Relaxed structures: Li2CoGeS4

In Li2CoGeS4, one S atom in 16 (site 1 of 4) was replaced by P, As or Te. All runs used one cell of 32 atoms, in which the atoms and the lattice relaxed.

Li2CoGeS4 (Pc), spin-polarized, relaxed in HSE06:
{"group": "Pc", "cell": {"a": 6.237, "b": 6.556, "c": 10.023, "beta": 128.39}, "sites": [["Co", "2a", 0.2585, 0.3226, 0.7512], ["Ge", "2a", 0.5064, 0.1766, 0.4969], ["Li", "2a", 0.0007, 0.1572, 0.9983], ["Li", "2a", 0.7496, 0.329, 0.2434], ["S", "2a", 0.1606, 0.3382, 0.2651], ["S", "2a", 0.3853, 0.1446, 0.9903], ["S", "2a", 0.6136, 0.3215, 0.7311], ["S", "2a", 0.8684, 0.1886, 0.5024]]}

P substituting for S (site 1 of 4) in Li2CoGeS4 (Pc), 1 in 16, spin-polarized, relaxed in HSE06:
32
Lattice="-6.2892 6.5453 0.033 6.2784 6.5351 0.0216 6.279 -0.0381 -7.8733" pbc="T T T"
S 5.412 5.268 -7.826
Li 6.267 7.536 -7.807
S 5.407 11.832 -7.8
Li 3.266 2.064 -6.071
S 8.66 4.397 -6.055
S 2.392 4.351 -6.041
Co 6.316 4.431 -5.861
Li 3.157 8.661 -5.916
Co 6.324 10.944 -5.861
S 5.646 2.196 -5.775
S 5.578 8.746 -5.733
S -0.619 5.566 -3.979
S 5.595 5.587 -3.985
Li 3.263 11.918 -3.987
P 2.323 1.259 -3.875
Li 3.14 5.483 -3.937
Ge 0.053 7.685 -3.915
Ge 6.317 7.704 -3.897
S 2.274 7.759 -3.881
S -0.727 8.635 -2.06
S 5.46 8.639 -2.066
Li 0.042 4.358 -1.968
Li 0.019 10.945 -1.963
Co 3.234 2.105 -1.923
Co 3.137 8.664 -1.935
S 2.482 4.308 -1.828
S 2.461 10.904 -1.822
S 2.435 7.475 -0.074
Li 0.025 1.05 -0.021
Ge -3.092 5.379 0.006
Ge 3.189 5.384 -0.017
S -3.803 7.482 -0.023

P substituting for S (site 1 of 4) in Li2CoGeS4 (Pc), 1 in 16, spin-polarized, relaxed in r2SCAN:
32
Lattice="-6.2581 6.5105 0.0154 6.2454 6.4985 0.0104 6.243 -0.0216 -7.8388" pbc="T T T"
S 5.399 5.235 -7.788
Li 6.229 7.514 -7.768
S 5.394 11.765 -7.767
Li 3.22 2.111 -6.023
S 2.341 4.38 -6.028
S 8.579 4.391 -6.029
Li 3.141 8.637 -5.915
Co 6.283 10.891 -5.855
S 5.613 2.222 -5.759
Co 6.277 4.413 -5.849
S 5.56 8.732 -5.72
S -0.623 5.522 -3.999
S 5.57 5.545 -4.009
Li 3.203 11.879 -3.958
Li 3.121 5.457 -3.938
Ge 0.047 7.647 -3.928
S 2.271 7.741 -3.86
Ge 6.312 7.668 -3.888
P 2.343 1.274 -3.816
S -0.769 8.571 -2.056
S 5.405 8.579 -2.061
Co 3.22 2.098 -1.967
Li 0.041 4.321 -1.983
Li 0.01 10.883 -1.986
Co 3.124 8.609 -1.934
S 2.486 4.258 -1.845
S 2.445 10.794 -1.84
S -3.755 7.476 -0.102
S 2.428 7.45 -0.105
Li 0.034 1.053 -0.018
Ge 3.177 5.35 -0.019
Ge -3.074 5.351 -0.023

As substituting for S (site 1 of 4) in Li2CoGeS4 (Pc), 1 in 16, spin-polarized, relaxed in HSE06:
32
Lattice="-6.3029 6.5401 0.0222 6.3088 6.5453 0.0284 6.2902 -0.0274 -7.887" pbc="T T T"
S 5.416 5.274 -7.839
Li 6.28 7.548 -7.811
S 5.42 11.853 -7.81
Li 3.318 2.113 -6.172
S 2.388 4.358 -6.063
S 8.675 4.425 -6.056
Co 6.329 4.448 -5.868
Li 3.147 8.676 -5.929
Co 6.346 10.954 -5.877
S 5.682 2.206 -5.78
S 5.561 8.769 -5.748
S -0.595 5.565 -3.985
S 5.588 5.596 -3.996
Li 3.331 11.824 -3.976
As 2.381 1.279 -3.945
Li 3.135 5.48 -3.94
Ge 0.064 7.692 -3.922
Ge 6.311 7.715 -3.917
S 2.285 7.765 -3.89
S -0.697 8.644 -2.06
S 5.467 8.65 -2.075
Li 0.055 4.35 -1.965
Li 0.022 10.967 -1.974
Co 3.283 2.118 -1.871
Co 3.145 8.669 -1.941
S 2.501 4.31 -1.808
S 2.473 10.913 -1.816
S 2.44 7.485 -0.082
Li 0.026 1.052 -0.035
Ge -3.1 5.379 0.003
Ge 3.204 5.398 -0.004
S -3.814 7.48 -0.017

As substituting for S (site 1 of 4) in Li2CoGeS4 (Pc), 1 in 16, spin-polarized, relaxed in PBEsol:
32
Lattice="-6.1752 6.49 0.0515 6.2226 6.5355 -0.0149 6.2287 0.0006 -7.708" pbc="T T T"
Ge 9.397 5.395 -7.689
Li 6.23 7.55 -7.653
S 5.435 5.265 -7.646
S 5.461 11.761 -7.595
Li 3.284 2.311 -5.961
S 8.504 4.426 -5.889
S 2.323 4.469 -5.89
Li 3.178 8.662 -5.871
Co 6.267 4.435 -5.757
S 5.638 2.3 -5.71
Co 6.317 10.896 -5.744
S 5.614 8.796 -5.637
S 5.53 5.558 -4.001
S -0.545 5.492 -3.937
Li 3.128 5.493 -3.838
Ge 0.123 7.636 -3.846
Ge 6.346 7.666 -3.799
S 2.358 7.771 -3.775
Li 3.293 11.799 -3.815
As 2.54 1.266 -3.697
S -0.754 8.601 -2.027
S 5.358 8.607 -2.012
Li 0.034 10.865 -1.974
Li 0.078 4.273 -1.937
Co 3.138 8.602 -1.874
Co 3.237 2.215 -1.806
S 2.499 4.283 -1.812
S 2.455 10.707 -1.835
S -3.801 7.462 -0.244
Ge -3.038 5.335 -0.052
S 2.437 7.516 -0.079
Li -0.05 1.01 -0.001

As substituting for S (site 1 of 4) in Li2CoGeS4 (Pc), 1 in 16, spin-polarized, relaxed in r2SCAN:
32
Lattice="-6.2737 6.5054 0.0103 6.2771 6.5082 0.0247 6.2546 -0.0191 -7.8536" pbc="T T T"
S 5.403 5.232 -7.796
Li 6.241 7.518 -7.768
S 5.406 11.78 -7.766
Li 3.277 2.142 -6.128
S 2.337 4.372 -6.044
S 8.594 4.406 -6.034
Co 6.291 4.424 -5.852
Li 3.131 8.643 -5.92
Co 6.306 10.898 -5.859
S 5.649 2.226 -5.76
S 5.545 8.75 -5.728
S -0.597 5.518 -4
S 5.565 5.548 -4.014
Li 3.276 11.783 -3.961
As 2.397 1.274 -3.882
Li 3.114 5.449 -3.937
Ge 0.059 7.651 -3.922
S 2.283 7.745 -3.86
Ge 6.3 7.674 -3.901
S 5.412 8.587 -2.062
Li 0.053 4.311 -1.973
S -0.736 8.581 -2.046
Li 0.015 10.901 -1.983
Co 3.27 2.118 -1.901
Co 3.131 8.618 -1.933
S 2.5 4.263 -1.822
S 2.459 10.81 -1.824
S -3.767 7.472 -0.08
S 2.432 7.46 -0.106
Li 0.036 1.057 -0.027
Ge -3.084 5.352 -0.018
Ge 3.191 5.365 -0.006

Te substituting for S (site 1 of 4) in Li2CoGeS4 (Pc), 1 in 16, spin-polarized, relaxed in HSE06:
32
Lattice="-6.3031 6.5499 -0.0188 6.3396 6.5846 0.0205 6.2843 0.0163 -7.9135" pbc="T T T"
S 5.419 5.324 -7.894
Ge 9.511 5.457 -7.89
Li 6.299 7.607 -7.885
S 5.438 11.927 -7.869
Li 3.35 2.308 -6.252
S 2.377 4.476 -6.132
S 8.684 4.482 -6.077
Li 3.127 8.735 -5.986
Co 6.334 4.488 -5.915
Co 6.368 11.024 -5.936
S 5.719 2.234 -5.801
S 5.543 8.835 -5.815
Te 2.435 1.233 -4.026
Li 3.1 5.509 -3.971
S -0.571 5.592 -4.023
S 5.543 5.623 -4.049
Ge 0.086 7.727 -3.969
Ge 6.242 7.741 -3.997
Li 3.353 11.823 -3.959
S 2.307 7.814 -3.924
S -0.652 8.694 -2.106
S 5.499 8.685 -2.124
Li 0.072 4.363 -1.999
Co 3.166 8.688 -1.953
Li 0.042 11.03 -2.044
Co 3.331 2.201 -1.82
S 2.525 4.368 -1.79
S 2.496 10.922 -1.828
S -3.802 7.522 -0.067
S 2.48 7.535 -0.068
Li 0.034 1.033 -0.047
Ge -3.096 5.415 -0.045

Te substituting for S (site 1 of 4) in Li2CoGeS4 (Pc), 1 in 16, spin-polarized, relaxed in PBEsol:
32
Lattice="-6.1991 6.4487 -0.0249 6.2527 6.4999 0.0324 6.1778 0.021 -7.7917" pbc="T T T"
Ge 9.369 5.39 -7.762
S 5.385 5.214 -7.728
Li 6.169 7.521 -7.734
S 5.415 11.738 -7.687
Li 3.3 2.307 -6.2
S 2.262 4.416 -6.012
S 8.461 4.439 -5.955
Li 3.075 8.638 -5.909
Co 6.226 4.424 -5.819
Co 6.278 10.883 -5.82
S 5.646 2.284 -5.727
S 5.478 8.808 -5.734
S -0.538 5.469 -4.005
S 5.454 5.506 -4.048
Te 2.472 1.215 -3.92
Li 3.028 5.425 -3.903
Ge 0.107 7.63 -3.898
Ge 6.166 7.639 -3.935
Li 3.333 11.566 -3.902
S 2.343 7.75 -3.81
S 5.359 8.556 -2.055
Li 0.086 4.26 -1.975
S -0.705 8.573 -2.036
Li 0.035 10.865 -2.02
Co 3.129 8.579 -1.902
Co 3.289 2.184 -1.78
S 2.519 4.24 -1.79
S 2.469 10.695 -1.813
S -3.729 7.461 -0.127
S 2.433 7.477 -0.121
Li 0.027 1.038 -0.032
Ge -3.04 5.329 -0.05

Te substituting for S (site 1 of 4) in Li2CoGeS4 (Pc), 1 in 16, spin-polarized, relaxed in r2SCAN:
32
Lattice="-6.2778 6.5119 -0.0209 6.3204 6.5524 0.0247 6.2582 0.0179 -7.8852" pbc="T T T"
Ge 9.479 5.434 -7.858
S 5.414 5.279 -7.844
Li 6.268 7.58 -7.849
S 5.436 11.854 -7.813
Li 3.338 2.313 -6.24
S 2.334 4.465 -6.107
S 8.614 4.469 -6.05
Li 3.114 8.699 -5.967
Co 6.307 4.462 -5.893
Co 6.347 10.971 -5.908
S 5.707 2.252 -5.782
S 5.532 8.825 -5.795
S 5.527 5.574 -4.063
Te 2.445 1.232 -3.99
S -0.554 5.541 -4.03
Li 3.082 5.471 -3.952
Ge 0.094 7.688 -3.951
Ge 6.222 7.7 -3.983
S 2.32 7.792 -3.884
Li 3.352 11.726 -3.947
S -0.68 8.641 -2.091
S 5.452 8.629 -2.109
Li 0.079 4.321 -1.992
Li 0.04 10.962 -2.036
Co 3.158 8.646 -1.938
Co 3.32 2.194 -1.814
S 2.532 4.319 -1.785
S 2.495 10.834 -1.822
S -3.774 7.503 -0.095
S 2.475 7.517 -0.092
Li 0.036 1.041 -0.042
Ge -3.081 5.385 -0.048
